Relaxed structures from a DFT study of N on C's site at the single Shockley stacking fault (3,1) on (0001) in SiC (P63mc); 4H polytype

They can include metastable forms, forms that only their symmetry keeps from distorting, and reference structures, such as a clean host or a free molecule. Many lattices were held, and may come from another functional. Learned potentials proposed many of the starting structures, and made any amorphous part.

A periodic cell with the fault and a point defect at one site (143 C, 1 N and 144 Si atoms, charge +1), relaxed in r2SCAN:
288
Lattice="9.2277 -5.3276 0 0 10.6552 0 -1.538 -0.8879 30.2142" pbc="T T T"
Si 4.616 -2.663 0.002
Si 7.691 -2.663 0.002
Si 0.002 0 0.002
Si 3.078 0 0.002
Si 6.154 0 0.002
Si 1.54 2.664 0.002
Si 4.616 2.664 0.002
Si 7.692 2.664 0.002
Si 0.002 5.328 0.002
Si 3.078 5.328 0.002
Si 6.154 5.328 0.002
Si 1.54 7.992 0.002
C 4.616 -2.664 1.895
C 7.691 -2.664 1.895
C 0.002 0 1.895
C 3.078 0 1.895
C 6.154 0 1.895
C 1.54 2.664 1.895
C 4.616 2.664 1.895
C 7.691 2.664 1.895
C 0.002 5.328 1.895
C 3.078 5.328 1.896
C 6.153 5.328 1.895
C 1.54 7.992 1.895
Si 7.691 -4.44 2.518
Si 3.078 -1.776 2.518
Si 6.153 -1.776 2.518
Si 1.54 0.888 2.518
Si 4.615 0.888 2.518
Si 7.692 0.888 2.518
Si 0.002 3.552 2.518
Si 3.078 3.552 2.518
Si 6.154 3.552 2.518
Si 1.54 6.216 2.518
Si 4.616 6.216 2.518
Si 0.002 8.879 2.518
C 7.691 -4.44 4.407
C 3.077 -1.776 4.407
C 6.153 -1.776 4.407
C 1.539 0.888 4.407
C 4.615 0.888 4.407
C 7.691 0.888 4.407
C 0.001 3.552 4.407
C 3.077 3.552 4.407
C 6.153 3.552 4.407
C 1.539 6.216 4.407
C 4.615 6.216 4.407
C 0.001 8.879 4.407
Si 6.153 -3.552 5.035
Si 1.539 -0.888 5.035
Si 4.615 -0.888 5.035
Si 7.691 -0.888 5.035
Si 0.001 1.776 5.035
Si 3.077 1.776 5.035
Si 6.153 1.776 5.035
Si 1.539 4.44 5.035
Si 4.615 4.44 5.035
Si 7.691 4.44 5.035
Si 0.001 7.103 5.035
Si 3.077 7.103 5.035
C 6.152 -3.552 6.933
C 1.538 -0.888 6.932
C 4.614 -0.888 6.932
C 7.69 -0.889 6.932
C 0 1.775 6.932
C 3.076 1.775 6.932
C 6.152 1.775 6.932
C 1.538 4.439 6.932
C 4.614 4.439 6.931
C 7.69 4.439 6.932
C 0 7.103 6.933
C 3.076 7.103 6.932
Si 1.538 0.887 7.55
Si 4.614 0.887 7.55
Si 3.076 3.551 7.55
Si 7.69 -4.44 7.55
Si 3.076 -1.776 7.55
Si 6.152 -1.776 7.55
Si 7.689 0.887 7.55
Si 0 3.551 7.55
Si 6.152 3.551 7.55
Si 1.538 6.215 7.55
Si 4.614 6.215 7.55
Si 0 8.879 7.551
C 7.691 -4.44 9.444
C 3.076 -1.776 9.443
C 6.152 -1.776 9.444
C 1.539 0.888 9.444
C 4.614 0.888 9.444
C 7.689 0.887 9.444
C 0 3.551 9.443
C 3.076 3.551 9.444
C 6.152 3.551 9.443
C 1.538 6.214 9.444
C 4.614 6.214 9.444
C 0.001 8.88 9.444
Si 4.614 -2.665 10.067
Si 7.69 -2.664 10.067
Si 0.001 0 10.068
Si 3.076 -0.001 10.067
Si 6.151 0 10.068
Si 1.538 2.663 10.066
Si 4.614 2.663 10.067
Si 7.69 2.664 10.067
Si 0 5.327 10.067
Si 3.076 5.326 10.068
Si 6.152 5.327 10.067
Si 1.538 7.99 10.067
C 4.614 -2.666 11.967
C 7.689 -2.664 11.967
C 0.003 0.001 11.972
C 3.076 -0.001 11.969
C 6.149 0.001 11.972
C 1.538 2.663 11.969
C 4.614 2.663 11.969
C 7.691 2.664 11.967
C -0.001 5.327 11.967
C 3.076 5.324 11.972
C 6.153 5.327 11.967
C 1.538 7.99 11.967
Si 7.69 -4.439 12.584
Si 3.076 -1.779 12.582
Si 6.151 -1.777 12.584
Si 1.541 0.889 12.582
Si 4.611 0.889 12.582
Si 7.69 0.889 12.584
Si 3.076 3.548 12.582
Si -0.002 3.553 12.582
Si 6.154 3.552 12.582
Si 1.537 6.214 12.584
Si 4.615 6.214 12.584
Si 0.001 8.878 12.583
C 7.692 -4.439 14.478
C 3.076 -1.778 14.477
C 6.15 -1.775 14.478
C 1.544 0.891 14.495
C 4.608 0.891 14.495
C 7.689 0.889 14.479
C 3.076 3.544 14.495
C -0.001 3.552 14.477
C 6.154 3.552 14.477
C 1.538 6.213 14.478
C 4.615 6.213 14.479
C 0.002 8.88 14.478
Si 6.152 -3.552 15.099
Si 1.54 -0.894 15.095
Si 4.613 -0.894 15.096
Si 7.688 -0.887 15.098
Si -0.004 1.78 15.095
Si 3.076 1.775 15.073
Si 6.156 1.779 15.096
Si 1.533 4.441 15.096
Si 4.62 4.441 15.096
Si 7.692 4.44 15.098
Si 0 7.103 15.098
Si 3.076 7.101 15.098
C 6.152 -3.552 16.989
C 1.545 -0.871 16.987
C 4.608 -0.871 16.987
C 7.69 -0.889 16.988
C 0.019 1.772 16.986
N 3.076 1.775 16.99
C 6.134 1.772 16.987
C 1.55 4.425 16.987
C 4.602 4.425 16.987
C 7.69 4.439 16.988
C 0 7.103 16.989
C 3.077 7.104 16.988
Si 4.612 -2.664 17.625
Si 7.692 -2.663 17.625
Si -0.004 -0.003 17.626
Si 3.076 -0.022 17.63
Si 6.156 -0.003 17.626
Si 1.52 2.674 17.63
Si 4.632 2.674 17.63
Si 7.688 2.665 17.625
Si 0 5.325 17.625
Si 3.076 5.332 17.626
Si 6.153 5.324 17.625
Si 1.541 7.991 17.625
C 4.614 -2.662 19.511
C 7.692 -2.666 19.511
C -0.002 -0.002 19.511
C 3.076 0.012 19.499
C 6.154 -0.002 19.511
C 1.549 2.657 19.499
C 4.603 2.657 19.499
C 7.687 2.662 19.511
C 0.003 5.325 19.511
C 3.076 5.33 19.511
C 6.149 5.325 19.511
C 1.538 7.994 19.511
Si 6.152 -3.552 20.147
Si 1.533 -0.888 20.146
Si 4.619 -0.888 20.146
Si 7.692 -0.89 20.149
Si -0.002 1.771 20.146
Si 6.154 1.771 20.146
Si 1.541 4.443 20.146
Si 4.611 4.443 20.146
Si 7.687 4.437 20.149
Si 0 7.103 20.147
Si 3.076 7.106 20.149
Si 3.076 1.775 20.157
C 6.152 -3.552 22.033
C 1.54 -0.887 22.031
C 4.612 -0.887 22.031
C 7.689 -0.888 22.034
C 0.002 1.776 22.031
C 3.076 1.775 22.035
C 6.149 1.776 22.031
C 1.538 4.436 22.031
C 4.614 4.436 22.031
C 7.69 4.439 22.034
C 0 7.103 22.033
C 3.076 7.102 22.034
Si 4.613 -2.665 22.665
Si 7.689 -2.664 22.665
Si 0.001 0 22.664
Si 3.076 -0.002 22.667
Si 6.151 0 22.664
Si 1.537 2.664 22.667
Si 4.615 2.664 22.667
Si 7.69 2.663 22.664
Si -0.001 5.327 22.665
Si 3.076 5.326 22.664
Si 6.152 5.327 22.664
Si 1.538 7.99 22.665
C 4.614 -2.664 24.546
C 7.69 -2.665 24.546
C 0 0 24.545
C 3.076 0 24.546
C 6.152 0 24.545
C 1.538 2.663 24.547
C 4.614 2.663 24.546
C 7.69 2.663 24.545
C 0.001 5.327 24.545
C 3.076 5.327 24.545
C 6.152 5.327 24.545
C 1.538 7.992 24.545
Si 7.69 -4.44 25.182
Si 3.076 -1.776 25.182
Si 6.152 -1.776 25.182
Si 1.538 0.887 25.183
Si 4.614 0.887 25.183
Si 7.69 0.888 25.182
Si 0 3.552 25.182
Si 3.076 3.552 25.183
Si 6.152 3.552 25.182
Si 1.538 6.215 25.182
Si 4.614 6.215 25.182
Si 0 8.879 25.182
C 7.691 -4.44 27.071
C 3.077 -1.776 27.072
C 6.153 -1.776 27.071
C 1.539 0.888 27.072
C 4.615 0.888 27.072
C 7.691 0.888 27.071
C 0.001 3.552 27.072
C 3.077 3.552 27.072
C 6.153 3.552 27.072
C 1.539 6.215 27.071
C 4.615 6.215 27.071
C 0.001 8.879 27.071
Si 4.615 -2.664 27.699
Si 7.691 -2.664 27.699
Si 0.001 0 27.699
Si 3.077 0 27.699
Si 6.153 0 27.699
Si 1.539 2.664 27.699
Si 4.615 2.664 27.699
Si 7.691 2.664 27.699
Si 0.001 5.328 27.699
Si 3.077 5.328 27.699
Si 6.153 5.328 27.699
Si 1.539 7.991 27.699
C 4.616 -2.663 29.584
C 7.691 -2.664 29.584
C 0.002 0 29.584
C 3.078 0 29.584
C 6.153 0 29.584
C 1.54 2.664 29.584
C 4.616 2.664 29.584
C 7.691 2.664 29.584
C 0.002 5.328 29.584
C 3.077 5.328 29.584
C 6.154 5.328 29.584
C 1.539 7.992 29.584

A periodic cell with the fault and a point defect at one site (143 C, 1 N and 144 Si atoms, charge +1), relaxed in r2SCAN:
288
Lattice="9.2277 -5.3276 0 0 10.6552 0 -1.538 -0.8879 30.2142" pbc="T T T"
Si 4.615 -2.664 0.001
Si 7.691 -2.664 0.001
Si 0.001 0 0.001
Si 3.077 0 0.001
Si 6.153 0 0.001
Si 1.539 2.664 0.001
Si 4.615 2.664 0.001
Si 7.691 2.664 0.001
Si 0.001 5.328 0.001
Si 3.077 5.328 0.001
Si 6.153 5.327 0.001
Si 1.539 7.991 0.001
C 4.615 -2.664 1.896
C 7.691 -2.664 1.896
C 0.001 0 1.896
C 3.077 0 1.896
C 6.153 0 1.897
C 1.539 2.664 1.896
C 4.615 2.664 1.896
C 7.691 2.664 1.896
C 0.001 5.328 1.897
C 3.077 5.328 1.897
C 6.153 5.328 1.897
C 1.54 7.991 1.896
Si 7.691 -4.44 2.517
Si 3.077 -1.776 2.517
Si 6.153 -1.776 2.517
Si 1.539 0.888 2.517
Si 4.615 0.888 2.517
Si 7.691 0.888 2.517
Si 0.001 3.552 2.517
Si 3.077 3.552 2.517
Si 6.153 3.552 2.517
Si 1.539 6.216 2.517
Si 4.615 6.216 2.517
Si 0.002 8.879 2.517
C 7.691 -4.44 4.408
C 3.077 -1.776 4.408
C 6.153 -1.776 4.409
C 1.539 0.888 4.408
C 4.615 0.888 4.408
C 7.691 0.888 4.409
C 0.001 3.552 4.408
C 3.077 3.552 4.408
C 6.153 3.552 4.409
C 1.539 6.216 4.409
C 4.615 6.216 4.409
C 0.001 8.879 4.408
Si 6.153 -3.552 5.034
Si 1.539 -0.888 5.034
Si 4.615 -0.888 5.034
Si 7.691 -0.888 5.034
Si 0.001 1.776 5.034
Si 3.077 1.776 5.034
Si 6.152 1.776 5.034
Si 1.539 4.439 5.034
Si 4.614 4.439 5.034
Si 7.691 4.44 5.034
Si 0.001 7.104 5.034
Si 3.077 7.104 5.034
C 6.152 -3.553 6.934
C 1.538 -0.888 6.933
C 4.614 -0.888 6.933
C 7.69 -0.889 6.934
C 0 1.775 6.933
C 3.076 1.775 6.933
C 6.151 1.775 6.934
C 1.538 4.439 6.933
C 4.613 4.439 6.934
C 7.69 4.439 6.933
C 0 7.104 6.934
C 3.076 7.104 6.934
Si 7.69 -4.441 7.55
Si 3.076 -1.776 7.55
Si 6.152 -1.777 7.549
Si 1.538 0.887 7.548
Si 4.613 0.887 7.55
Si 7.69 0.887 7.55
Si 0.001 3.551 7.55
Si 3.075 3.551 7.55
Si 6.152 3.551 7.549
Si 1.538 6.216 7.549
Si 4.614 6.215 7.55
Si 0 8.88 7.55
C 7.691 -4.441 9.447
C 3.076 -1.775 9.447
C 6.152 -1.776 9.443
C 1.538 0.888 9.446
C 4.612 0.887 9.447
C 7.69 0.888 9.444
C 0.001 3.551 9.447
C 3.074 3.551 9.447
C 6.151 3.551 9.443
C 1.538 6.215 9.443
C 4.614 6.215 9.444
C 0 8.881 9.447
Si 4.614 -2.664 10.067
Si 7.689 -2.663 10.067
Si 0.001 0.001 10.066
Si 3.074 0.001 10.067
Si 6.152 -0.001 10.067
Si 1.538 2.662 10.066
Si 4.615 2.664 10.067
Si 7.689 2.663 10.067
Si 0 5.328 10.067
Si 3.076 5.328 10.067
Si 6.151 5.327 10.067
Si 1.538 7.99 10.067
C 4.613 -2.663 11.967
C 7.689 -2.663 11.966
C 0.005 0.003 11.983
C 3.071 0.003 11.983
C 6.15 0 11.967
C 1.538 2.657 11.983
C 4.615 2.664 11.966
C 7.691 2.665 11.967
C 0 5.326 11.967
C 3.076 5.326 11.967
C 6.153 5.328 11.967
C 1.538 7.99 11.966
Si 7.685 -4.436 12.582
Si 3.075 -1.782 12.583
Si 6.15 -1.775 12.586
Si 1.538 0.888 12.557
Si 4.618 0.892 12.583
Si 7.69 0.888 12.584
Si -0.005 3.553 12.582
Si 3.081 3.554 12.582
Si 6.153 3.553 12.586
Si 1.538 6.213 12.586
Si 4.614 6.215 12.584
Si 0.001 8.874 12.582
C 7.708 -4.443 14.473
C 3.07 -1.759 14.474
C 6.153 -1.776 14.476
N 1.538 0.888 14.476
C 4.596 0.884 14.474
C 7.69 0.888 14.475
C 0.012 3.538 14.473
C 3.064 3.538 14.474
C 6.152 3.552 14.476
C 1.538 6.216 14.476
C 4.615 6.216 14.475
C 0.006 8.897 14.473
Si 6.154 -3.55 15.107
Si 1.538 -0.91 15.111
Si 4.618 -0.89 15.109
Si 7.69 -0.89 15.107
Si -0.019 1.787 15.111
Si 3.095 1.787 15.111
Si 6.151 1.777 15.107
Si 1.538 4.444 15.109
Si 4.615 4.438 15.107
Si 7.686 4.437 15.109
Si 0.002 7.104 15.107
Si 3.074 7.104 15.107
C 6.154 -3.554 16.987
C 1.538 -0.874 16.974
C 4.615 -0.889 16.989
C 7.693 -0.889 16.988
C 0.013 1.768 16.975
C 3.063 1.768 16.975
C 6.15 1.774 16.988
C 1.538 4.441 16.989
C 4.612 4.439 16.987
C 7.689 4.439 16.989
C 0 7.106 16.987
C 3.077 7.106 16.988
Si 4.616 -2.665 17.626
Si 7.689 -2.664 17.621
Si -0.005 -0.003 17.627
Si 3.081 -0.004 17.627
Si 6.153 -0.002 17.626
Si 1.538 2.67 17.627
Si 4.615 2.664 17.621
Si 7.688 2.663 17.626
Si 0.001 5.329 17.626
Si 3.076 5.329 17.626
Si 6.151 5.326 17.626
Si 1.538 7.99 17.621
C 4.615 -2.665 19.511
C 7.694 -2.667 19.506
C 0 -0.001 19.509
C 3.075 -0.001 19.509
C 6.153 -0.002 19.511
C 1.538 2.663 19.509
C 4.61 2.661 19.506
C 7.688 2.663 19.511
C 0.001 5.328 19.511
C 3.075 5.328 19.511
C 6.151 5.326 19.511
C 1.538 7.995 19.506
Si 6.153 -3.554 20.146
Si 1.538 -0.888 20.148
Si 4.615 -0.889 20.147
Si 7.691 -0.889 20.146
Si 0.001 1.775 20.148
Si 3.075 1.775 20.147
Si 6.151 1.774 20.146
Si 1.538 4.44 20.147
Si 4.612 4.439 20.146
Si 7.688 4.438 20.147
Si -0.001 7.104 20.146
Si 3.076 7.104 20.146
C 6.152 -3.552 22.033
C 1.538 -0.889 22.034
C 4.613 -0.889 22.034
C 7.69 -0.89 22.033
C 0 1.775 22.034
C 3.076 1.775 22.033
C 6.151 1.775 22.033
C 1.538 4.438 22.034
C 4.614 4.438 22.033
C 7.69 4.439 22.034
C 0 7.103 22.033
C 3.075 7.103 22.033
Si 4.614 -2.665 22.663
Si 7.69 -2.665 22.664
Si 0 -0.001 22.664
Si 3.076 -0.001 22.664
Si 6.152 -0.001 22.663
Si 1.538 2.663 22.664
Si 4.614 2.663 22.664
Si 7.69 2.663 22.663
Si 0 5.327 22.663
Si 3.076 5.327 22.663
Si 6.152 5.327 22.663
Si 1.538 7.99 22.664
C 4.614 -2.665 24.546
C 7.69 -2.665 24.547
C 0 -0.001 24.547
C 3.076 -0.001 24.547
C 6.152 -0.001 24.546
C 1.538 2.663 24.547
C 4.614 2.663 24.547
C 7.69 2.663 24.546
C 0 5.327 24.546
C 3.076 5.327 24.546
C 6.152 5.327 24.546
C 1.538 7.99 24.547
Si 7.69 -4.441 25.181
Si 3.076 -1.777 25.181
Si 6.152 -1.777 25.181
Si 1.538 0.887 25.181
Si 4.614 0.887 25.181
Si 7.69 0.887 25.181
Si 0 3.551 25.181
Si 3.076 3.551 25.181
Si 6.152 3.551 25.181
Si 1.538 6.215 25.181
Si 4.614 6.214 25.181
Si 0 8.878 25.181
C 7.69 -4.441 27.072
C 3.076 -1.777 27.072
C 6.152 -1.777 27.072
C 1.538 0.887 27.072
C 4.614 0.887 27.072
C 7.69 0.887 27.072
C 0.001 3.551 27.072
C 3.076 3.551 27.072
C 6.152 3.551 27.072
C 1.538 6.215 27.072
C 4.614 6.215 27.072
C 0 8.879 27.072
Si 4.614 -2.665 27.698
Si 7.69 -2.665 27.698
Si 0.001 -0.001 27.698
Si 3.076 -0.001 27.698
Si 6.152 -0.001 27.698
Si 1.539 2.663 27.698
Si 4.614 2.663 27.698
Si 7.69 2.663 27.698
Si 0.001 5.327 27.698
Si 3.077 5.327 27.698
Si 6.152 5.327 27.698
Si 1.539 7.991 27.698
C 4.615 -2.664 29.585
C 7.691 -2.664 29.585
C 0.001 0 29.585
C 3.077 0 29.585
C 6.153 0 29.585
C 1.539 2.664 29.585
C 4.615 2.664 29.585
C 7.691 2.664 29.585
C 0.001 5.327 29.585
C 3.077 5.327 29.585
C 6.153 5.328 29.585
C 1.539 7.991 29.585

A periodic cell with the fault and a point defect at one site (143 C, 1 N and 144 Si atoms, charge +1), relaxed in r2SCAN:
288
Lattice="9.2277 -5.3276 0 0 10.6552 0 -1.538 -0.8879 30.2142" pbc="T T T"
Si 4.615 -2.664 0.002
Si 7.691 -2.664 0.002
Si 0.001 0 0.003
Si 3.077 0 0.003
Si 6.153 0 0.002
Si 1.539 2.664 0.003
Si 4.615 2.664 0.002
Si 7.691 2.664 0.002
Si 0.001 5.328 0.002
Si 3.077 5.328 0.002
Si 6.153 5.328 0.002
Si 1.539 7.991 0.002
C 4.615 -2.664 1.894
C 7.691 -2.664 1.894
C 0.001 0 1.894
C 3.077 0 1.894
C 6.153 0 1.894
C 1.539 2.664 1.894
C 4.615 2.664 1.894
C 7.691 2.664 1.894
C 0.001 5.328 1.894
C 3.077 5.327 1.894
C 6.153 5.327 1.894
C 1.539 7.991 1.894
Si 7.691 -4.44 2.519
Si 3.077 -1.776 2.519
Si 6.153 -1.776 2.519
Si 1.539 0.888 2.519
Si 4.615 0.888 2.519
Si 7.691 0.888 2.519
Si 0.001 3.552 2.519
Si 3.077 3.552 2.519
Si 6.153 3.551 2.519
Si 1.539 6.215 2.519
Si 4.615 6.215 2.519
Si 0.001 8.879 2.519
C 7.69 -4.44 4.406
C 3.077 -1.776 4.406
C 6.153 -1.776 4.406
C 1.539 0.888 4.406
C 4.615 0.888 4.406
C 7.69 0.888 4.406
C 0.001 3.551 4.406
C 3.077 3.551 4.406
C 6.152 3.551 4.406
C 1.539 6.215 4.406
C 4.615 6.215 4.406
C 0.001 8.879 4.406
Si 6.152 -3.552 5.036
Si 1.538 -0.888 5.036
Si 4.614 -0.888 5.036
Si 7.69 -0.888 5.036
Si 0.001 1.775 5.036
Si 3.076 1.775 5.036
Si 6.152 1.775 5.036
Si 1.539 4.439 5.036
Si 4.614 4.439 5.036
Si 7.69 4.439 5.036
Si 0.001 7.103 5.036
Si 3.076 7.103 5.036
C 6.152 -3.553 6.931
C 1.538 -0.889 6.931
C 4.614 -0.889 6.931
C 7.69 -0.889 6.931
C 0 1.775 6.931
C 3.076 1.775 6.931
C 6.152 1.775 6.931
C 1.538 4.439 6.931
C 4.614 4.439 6.931
C 7.69 4.439 6.931
C 0 7.103 6.931
C 3.076 7.103 6.931
Si 7.69 -4.441 7.551
Si 3.076 -1.777 7.551
Si 6.152 -1.777 7.551
Si 1.538 0.887 7.551
Si 4.614 0.887 7.551
Si 7.69 0.887 7.551
Si 0 3.551 7.551
Si 3.076 3.551 7.551
Si 6.152 3.551 7.551
Si 1.538 6.215 7.551
Si 4.614 6.215 7.551
Si 0 8.878 7.551
C 7.69 -4.441 9.443
C 3.076 -1.777 9.443
C 6.152 -1.777 9.443
C 1.538 0.887 9.443
C 4.614 0.887 9.443
C 7.69 0.887 9.443
C 0 3.55 9.443
C 3.076 3.551 9.443
C 6.152 3.551 9.443
C 1.538 6.215 9.443
C 4.614 6.215 9.443
C 0 8.878 9.443
Si 4.614 -2.665 10.069
Si 7.69 -2.665 10.068
Si 0 -0.001 10.068
Si 3.076 -0.001 10.068
Si 6.152 -0.001 10.068
Si 1.538 2.663 10.068
Si 4.615 2.663 10.069
Si 7.69 2.663 10.068
Si 0 5.326 10.069
Si 3.076 5.327 10.068
Si 6.152 5.327 10.068
Si 1.538 7.991 10.068
C 4.613 -2.664 11.969
C 7.69 -2.665 11.968
C 0.001 -0.001 11.968
C 3.077 -0.001 11.968
C 6.153 -0.001 11.967
C 1.539 2.663 11.968
C 4.616 2.664 11.968
C 7.691 2.663 11.968
C 0.001 5.325 11.969
C 3.077 5.327 11.967
C 6.153 5.327 11.968
C 1.538 7.99 11.968
Si 7.69 -4.441 12.584
Si 3.075 -1.776 12.586
Si 6.152 -1.776 12.584
Si 1.539 0.887 12.584
Si 4.615 0.887 12.584
Si 7.69 0.886 12.584
Si 0.001 3.549 12.586
Si 3.077 3.551 12.584
Si 6.154 3.552 12.586
Si 1.539 6.214 12.584
Si 4.614 6.215 12.584
Si 0.001 8.878 12.584
C 7.691 -4.44 14.482
C 3.074 -1.775 14.485
C 6.152 -1.776 14.479
C 1.539 0.887 14.482
C 4.616 0.888 14.479
C 7.691 0.886 14.479
C 0.001 3.548 14.485
C 3.078 3.552 14.479
C 6.156 3.553 14.485
C 1.539 6.214 14.479
C 4.614 6.216 14.479
C 0.001 8.879 14.482
Si 6.15 -3.551 15.096
Si 1.536 -0.887 15.097
Si 4.615 -0.887 15.098
Si 7.69 -0.889 15.098
Si 0.001 1.772 15.098
Si 3.08 1.777 15.096
Si 6.154 1.775 15.098
Si 1.54 4.438 15.098
Si 4.615 4.44 15.098
Si 7.694 4.441 15.098
Si 0.001 7.1 15.096
Si 3.076 7.102 15.098
C 6.151 -3.551 16.991
C 1.533 -0.885 17.011
C 4.613 -0.887 16.992
C 7.69 -0.891 16.992
C 0.001 1.768 17.011
C 3.079 1.776 16.99
C 6.155 1.776 16.992
C 1.539 4.437 16.992
C 4.617 4.441 16.992
C 7.697 4.443 17.011
C 0.001 7.101 16.99
C 3.075 7.104 16.992
Si 4.612 -2.663 17.617
Si 7.684 -2.663 17.615
Si 0.001 -0.001 17.593
Si 3.081 0.004 17.615
Si 6.153 -0.001 17.617
Si 1.546 2.665 17.615
Si 4.617 2.665 17.617
Si 7.693 2.657 17.615
Si 0.001 5.324 17.617
Si 3.077 5.327 17.617
Si 6.148 5.332 17.615
Si 1.537 7.984 17.615
C 4.612 -2.664 19.512
C 7.694 -2.683 19.51
N 0 -0.001 19.51
C 3.058 0.004 19.51
C 6.152 -0.001 19.512
C 1.534 2.645 19.51
C 4.616 2.664 19.512
C 7.704 2.676 19.51
C 0 5.325 19.512
C 3.076 5.327 19.512
C 6.17 5.332 19.51
C 1.525 8.004 19.51
Si 6.146 -3.549 20.15
Si 1.558 -0.9 20.15
Si 4.612 -0.89 20.147
Si 7.692 -0.89 20.147
Si 0 1.797 20.15
Si 3.082 1.778 20.15
Si 6.152 1.777 20.147
Si 1.536 4.437 20.147
Si 4.616 4.438 20.147
Si 7.671 4.428 20.15
Si 0 7.096 20.15
Si 3.076 7.105 20.147
C 6.149 -3.551 22.034
C 1.527 -0.883 22.02
C 4.611 -0.888 22.034
C 7.69 -0.892 22.033
C 0 1.762 22.02
C 3.078 1.776 22.034
C 6.154 1.777 22.034
C 1.537 4.435 22.034
C 4.616 4.44 22.033
C 7.7 4.445 22.02
C 0 7.099 22.034
C 3.073 7.104 22.034
Si 4.611 -2.663 22.666
Si 7.685 -2.665 22.664
Si 0 -0.001 22.673
Si 3.078 0.003 22.664
Si 6.152 -0.001 22.665
Si 1.543 2.662 22.664
Si 4.617 2.664 22.667
Si 7.692 2.659 22.664
Si 0 5.323 22.667
Si 3.076 5.326 22.665
Si 6.15 5.331 22.664
Si 1.535 7.986 22.664
C 4.614 -2.665 24.545
C 7.692 -2.667 24.543
C 0 -0.001 24.545
C 3.073 -0.002 24.543
C 6.151 -0.001 24.544
C 1.535 2.661 24.543
C 4.613 2.663 24.546
C 7.69 2.666 24.543
C 0 5.327 24.545
C 3.076 5.327 24.544
C 6.154 5.326 24.543
C 1.537 7.993 24.543
Si 7.689 -4.44 25.184
Si 3.076 -1.777 25.183
Si 6.152 -1.777 25.182
Si 1.538 0.887 25.184
Si 4.613 0.887 25.182
Si 7.689 0.887 25.181
Si 0 3.551 25.183
Si 3.075 3.551 25.182
Si 6.151 3.551 25.183
Si 1.538 6.215 25.182
Si 4.614 6.214 25.182
Si 0 8.878 25.184
C 7.69 -4.441 27.07
C 3.076 -1.777 27.07
C 6.153 -1.777 27.07
C 1.538 0.887 27.07
C 4.613 0.887 27.07
C 7.69 0.888 27.069
C 0 3.551 27.07
C 3.075 3.551 27.07
C 6.152 3.551 27.07
C 1.538 6.216 27.07
C 4.615 6.214 27.07
C 0 8.879 27.07
Si 4.614 -2.665 27.699
Si 7.69 -2.664 27.7
Si 0 -0.001 27.7
Si 3.076 -0.001 27.7
Si 6.152 -0.001 27.699
Si 1.538 2.663 27.7
Si 4.614 2.663 27.699
Si 7.69 2.663 27.7
Si 0 5.327 27.699
Si 3.076 5.327 27.699
Si 6.152 5.327 27.7
Si 1.538 7.991 27.7
C 4.615 -2.664 29.582
C 7.691 -2.664 29.583
C 0.001 0 29.583
C 3.077 0 29.583
C 6.153 0 29.582
C 1.539 2.664 29.583
C 4.615 2.664 29.582
C 7.691 2.664 29.583
C 0.001 5.328 29.582
C 3.077 5.328 29.582
C 6.153 5.328 29.583
C 1.539 7.991 29.583
